Relaxed structures from a DFT study of these cases:
- MoCl5 adsorbed on a full inhibitor layer of butanethiol (bound by BuSH → C4H9* + S* + ½ H2; 2.7 per nm²), less one molecule per cell, on bare W(110)
- the reaction MoCl5 → MoCl4* + Cl* at a full inhibitor layer of butanethiol (bound by BuSH → C4H9* + S* + ½ H2; 2.7 per nm²), less one molecule per cell, on bare W(110)
- the reaction MoCl5 → MoCl4* + Cl* at a full inhibitor layer of butanethiol (bound by BuSH → C4H9* + S* + ½ H2; 2.7 per nm²) on bare W(110)
- MoCl5 adsorbed on a full inhibitor layer of butanethiol (bound by BuSH → C4H9* + S* + ½ H2; 2.7 per nm²) on bare W(110)

They can include metastable forms and reference structures, such as a clean host or a free molecule. Learned potentials proposed many of the starting structures, and made any amorphous part.

A slab (C12H27S3W84), relaxed in r2SCAN+rVV10 with the first 42 atoms held:
126
Lattice="12.9382 0 0 -5.9863 11.47 0 0 0 25" pbc="T T F"
W 3.862 0.273 6
W 11.586 0.819 6
W 6.373 1.365 6
W 1.159 1.912 6
W 8.883 2.458 6
W 3.669 3.004 6
W -1.545 3.55 6
W 6.179 4.096 6
W 0.965 4.643 6
W 8.69 5.189 6
W 3.476 5.735 6
W -1.738 6.281 6
W 5.986 6.827 6
W 0.772 7.374 6
W 8.497 7.92 6
W 3.283 8.466 6
W -1.931 9.012 6
W 5.793 9.558 6
W 0.579 10.104 6
W -4.635 10.651 6
W 3.09 11.197 6
W 0 0 8.235
W 7.724 0.546 8.235
W 2.51 1.092 8.235
W 10.235 1.639 8.235
W 5.021 2.185 8.235
W -0.193 2.731 8.235
W 7.531 3.277 8.235
W 2.317 3.823 8.235
W 10.042 4.37 8.235
W 4.828 4.916 8.235
W -0.386 5.462 8.235
W 7.338 6.008 8.235
W 2.124 6.554 8.235
W -3.09 7.101 8.235
W 4.635 7.647 8.235
W -0.579 8.193 8.235
W 7.145 8.739 8.235
W 1.931 9.285 8.235
W -3.283 9.832 8.235
W 4.441 10.378 8.235
W -0.772 10.924 8.235
W 3.879 0.246 10.449
W -1.546 3.547 10.417
W 5.972 6.839 10.431
W 11.591 0.823 10.481
W 6.379 1.373 10.464
W 1.165 1.901 10.47
W 8.876 2.457 10.486
W 3.67 2.995 10.476
W 6.179 4.107 10.484
W 0.975 4.633 10.47
W 8.681 5.203 10.483
W 3.471 5.731 10.486
W -1.747 6.281 10.499
W 0.775 7.366 10.493
W 8.487 7.927 10.483
W 3.275 8.465 10.476
W -1.946 8.99 10.489
W 5.801 9.571 10.475
W 0.582 10.111 10.463
W -4.631 10.661 10.498
W 3.096 11.202 10.483
W 2.618 1.085 12.618
W 5.065 2.189 12.623
W -0.244 2.78 12.605
W 10.059 4.302 12.61
W 4.807 4.878 12.616
W 4.629 7.678 12.646
W 7.124 8.714 12.626
W 4.466 10.438 12.636
W -0.746 10.926 12.589
W 0.062 0.03 12.727
W 7.763 0.528 12.669
W 10.241 1.637 12.712
W 7.512 3.289 12.685
W 2.337 3.807 12.66
W -0.421 5.453 12.658
W 7.269 6.055 12.652
W 2.137 6.527 12.724
W -3.131 7.086 12.729
W -0.574 8.242 12.664
W 1.916 9.217 12.651
W -3.31 9.819 12.746
S 1.252 2.058 14.347
C 9.444 0.363 14.411
S 8.515 4.891 14.37
S -1.382 6.851 14.427
C 2.965 7.812 14.391
C -5.023 9.956 14.394
H 10.566 2.296 14.627
H 8.357 0.21 14.692
H 1.714 5.971 14.668
H 4.056 7.945 14.671
H 2.507 8.808 14.683
H -2.755 9.966 14.677
H 7.259 10.835 14.691
H 3.938 10.856 14.716
H 7.301 9.085 14.755
C -3.758 10.035 15.247
C 10.018 1.496 15.253
C 2.369 6.716 15.264
H 3.169 6.074 15.64
H 9.198 2.081 15.677
H -3.678 11.039 15.675
H 11.835 0.528 15.83
H -3.747 7.98 15.866
H 0.697 7.857 15.964
C 11.031 1.095 16.313
H -0.855 2.984 16.322
C -3.664 8.967 16.332
C 1.468 7.208 16.389
H 0.23 5.435 16.49
H -1.505 8.985 16.463
H 10.544 0.415 17.022
C 11.602 2.308 17.033
H -4.529 9.083 16.995
H 2.076 7.827 17.059
C -2.37 9.078 17.124
C 0.833 6.057 17.156
H 10.815 2.866 17.545
H 1.595 5.421 17.613
H -2.302 10.042 17.634
H -0.589 2.017 17.773
H 0.18 6.425 17.949
H -2.301 8.29 17.875

A slab (C12H27S3W84), relaxed in r2SCAN+rVV10 with the first 42 atoms held:
126
Lattice="12.9382 0 0 -5.9863 11.47 0 0 0 25" pbc="T T F"
W 3.862 0.273 6
W 11.586 0.819 6
W 6.373 1.365 6
W 1.159 1.912 6
W 8.883 2.458 6
W 3.669 3.004 6
W -1.545 3.55 6
W 6.179 4.096 6
W 0.965 4.643 6
W 8.69 5.189 6
W 3.476 5.735 6
W -1.738 6.281 6
W 5.986 6.827 6
W 0.772 7.374 6
W 8.497 7.92 6
W 3.283 8.466 6
W -1.931 9.012 6
W 5.793 9.558 6
W 0.579 10.104 6
W -4.635 10.651 6
W 3.09 11.197 6
W 0 0 8.235
W 7.724 0.546 8.235
W 2.51 1.092 8.235
W 10.235 1.639 8.235
W 5.021 2.185 8.235
W -0.193 2.731 8.235
W 7.531 3.277 8.235
W 2.317 3.823 8.235
W 10.042 4.37 8.235
W 4.828 4.916 8.235
W -0.386 5.462 8.235
W 7.338 6.008 8.235
W 2.124 6.554 8.235
W -3.09 7.101 8.235
W 4.635 7.647 8.235
W -0.579 8.193 8.235
W 7.145 8.739 8.235
W 1.931 9.285 8.235
W -3.283 9.832 8.235
W 4.441 10.378 8.235
W -0.772 10.924 8.235
W -1.543 3.55 10.413
W 5.967 6.84 10.433
W 3.881 0.248 10.451
W 11.594 0.824 10.475
W 6.381 1.377 10.468
W 1.169 1.898 10.471
W 8.875 2.46 10.486
W 3.67 2.995 10.476
W 6.178 4.107 10.485
W 0.973 4.632 10.474
W 8.679 5.203 10.483
W 3.469 5.731 10.483
W -1.75 6.279 10.507
W 0.773 7.368 10.49
W 8.489 7.923 10.487
W 3.276 8.466 10.475
W -1.949 8.99 10.491
W 5.803 9.569 10.47
W 0.58 10.116 10.46
W -4.628 10.657 10.499
W 3.091 11.199 10.478
W 2.617 1.086 12.62
W 5.067 2.194 12.626
W -0.268 2.772 12.615
W 10.07 4.267 12.624
W 4.803 4.883 12.616
W 7.26 6.053 12.649
W 4.625 7.683 12.647
W 7.123 8.716 12.629
W 1.916 9.229 12.645
W 4.466 10.438 12.635
W -0.744 10.929 12.588
W 0.055 0.022 12.723
W 7.771 0.537 12.683
W 10.248 1.63 12.658
W 7.521 3.295 12.689
W 2.329 3.804 12.658
W -0.423 5.456 12.661
W 2.133 6.528 12.725
W -3.131 7.065 12.745
W -0.568 8.247 12.659
W -3.308 9.815 12.744
S 1.241 2.051 14.343
C 9.527 0.383 14.409
S 8.568 4.98 14.366
S -1.341 6.865 14.436
C 2.903 7.848 14.38
C -5.033 9.966 14.396
H 8.414 0.217 14.635
H 1.776 5.9 14.593
H 3.951 10.796 14.591
H 3.988 7.956 14.689
H 2.455 8.858 14.652
H -2.761 9.962 14.672
H 7.246 10.84 14.703
H 7.293 9.091 14.756
C 2.251 6.767 15.221
C -3.764 10.039 15.244
H 9.698 2.228 15.532
C 10.034 1.191 15.626
H 11.129 1.208 15.6
H 4.074 5.722 15.617
H 1.363 7.162 15.721
H -3.675 11.043 15.669
H -3.752 7.985 15.867
H 2.23 4.115 16.127
C 3.191 6.051 16.18
C -3.671 8.973 16.331
H -1.511 8.99 16.47
H 3.581 9.951 16.555
C 2.529 4.866 16.863
H 3.54 6.781 16.919
C 9.555 0.625 16.967
H 8.461 0.671 17.006
H -4.537 9.09 16.991
C -2.379 9.088 17.127
H 5.124 10.587 17.127
C 4.039 10.671 17.239
H 1.635 5.175 17.41
H 3.209 4.386 17.568
H -2.313 10.054 17.632
H 9.921 1.287 17.758
H -2.315 8.305 17.883
H 3.782 10.358 18.252

A slab (C12Cl5H27MoS3W84), relaxed in r2SCAN+rVV10 with the first 42 atoms held:
132
Lattice="12.9382 0 0 -5.9863 11.47 0 0 0 25" pbc="T T F"
W 3.862 0.273 6
W 11.586 0.819 6
W 6.373 1.365 6
W 1.159 1.912 6
W 8.883 2.458 6
W 3.669 3.004 6
W -1.545 3.55 6
W 6.179 4.096 6
W 0.965 4.643 6
W 8.69 5.189 6
W 3.476 5.735 6
W -1.738 6.281 6
W 5.986 6.827 6
W 0.772 7.374 6
W 8.497 7.92 6
W 3.283 8.466 6
W -1.931 9.012 6
W 5.793 9.558 6
W 0.579 10.104 6
W -4.635 10.651 6
W 3.09 11.197 6
W 0 0 8.235
W 7.724 0.546 8.235
W 2.51 1.092 8.235
W 10.235 1.639 8.235
W 5.021 2.185 8.235
W -0.193 2.731 8.235
W 7.531 3.277 8.235
W 2.317 3.823 8.235
W 10.042 4.37 8.235
W 4.828 4.916 8.235
W -0.386 5.462 8.235
W 7.338 6.008 8.235
W 2.124 6.554 8.235
W -3.09 7.101 8.235
W 4.635 7.647 8.235
W -0.579 8.193 8.235
W 7.145 8.739 8.235
W 1.931 9.285 8.235
W -3.283 9.832 8.235
W 4.441 10.378 8.235
W -0.772 10.924 8.235
W 3.882 0.253 10.45
W -1.545 3.553 10.403
W 5.941 6.826 10.448
W 3.271 8.468 10.45
W 0.579 10.109 10.427
W 11.607 0.818 10.475
W 6.394 1.384 10.492
W 1.168 1.911 10.472
W 8.896 2.45 10.471
W 3.667 3.004 10.507
W 6.186 4.109 10.466
W 0.969 4.631 10.472
W 8.683 5.182 10.474
W 3.441 5.74 10.486
W -1.751 6.278 10.504
W 0.763 7.367 10.491
W 8.488 7.924 10.49
W -1.952 8.999 10.493
W 5.804 9.558 10.483
W -4.625 10.657 10.522
W 3.093 11.196 10.469
W 7.802 0.483 12.637
W 5.087 2.241 12.61
W -0.248 2.787 12.599
W 10.044 4.253 12.62
W 7.301 5.973 12.595
W -0.577 8.276 12.642
W 1.921 9.259 12.603
W 4.472 10.422 12.617
W -0.773 10.906 12.605
W 0.091 0.031 12.737
W 2.641 1.056 12.654
W 10.281 1.618 12.65
W 2.316 3.805 12.734
W 4.779 4.912 12.691
W -0.419 5.466 12.66
W 2.113 6.581 12.68
W 4.607 7.683 12.699
W 7.128 8.716 12.658
W 7.574 3.264 12.775
W -3.128 7.059 12.771
W -3.346 9.754 12.772
S 1.126 1.96 14.345
C 9.616 0.324 14.407
S 8.812 5.322 14.441
S -1.294 6.875 14.422
C 2.755 7.986 14.405
C -5.018 9.981 14.452
Cl 4.41 0.868 14.554
H 2.211 8.987 14.58
H 4.033 10.737 14.587
H 8.525 0.176 14.671
Mo 6.368 4.719 14.741
H -2.744 9.926 14.679
H -5.618 10.915 14.699
Cl 5.972 7.281 14.845
H 3.758 8.254 14.775
H 1.509 6.218 14.886
H 7.296 9.204 14.912
Cl 3.786 4.186 14.97
Cl 7.185 2.46 15.162
C -3.729 10.054 15.266
C 2.155 6.984 15.391
H 11.308 1.142 15.472
H 9.893 2.188 15.491
C 10.217 1.146 15.569
H -3.613 11.065 15.665
H 2.969 6.412 15.836
H -3.713 8.016 15.956
H 0.529 8.242 16.014
C -3.627 9.02 16.382
C 1.319 7.646 16.481
H -1.468 9.061 16.479
H 3.947 9.92 16.558
C 9.829 0.599 16.948
H 0.068 5.936 16.93
H 8.738 0.609 17.046
H 1.968 8.349 17.017
Cl 6.407 5.095 17.122
H -4.484 9.156 17.05
H 5.471 10.637 17.085
C -2.323 9.172 17.15
C 4.385 10.672 17.221
C 0.73 6.633 17.449
H -2.255 10.156 17.62
H 10.211 1.294 17.701
H 1.518 6.052 17.932
H -2.233 8.417 17.931
H 0.15 7.127 18.23
H 4.169 10.357 18.243
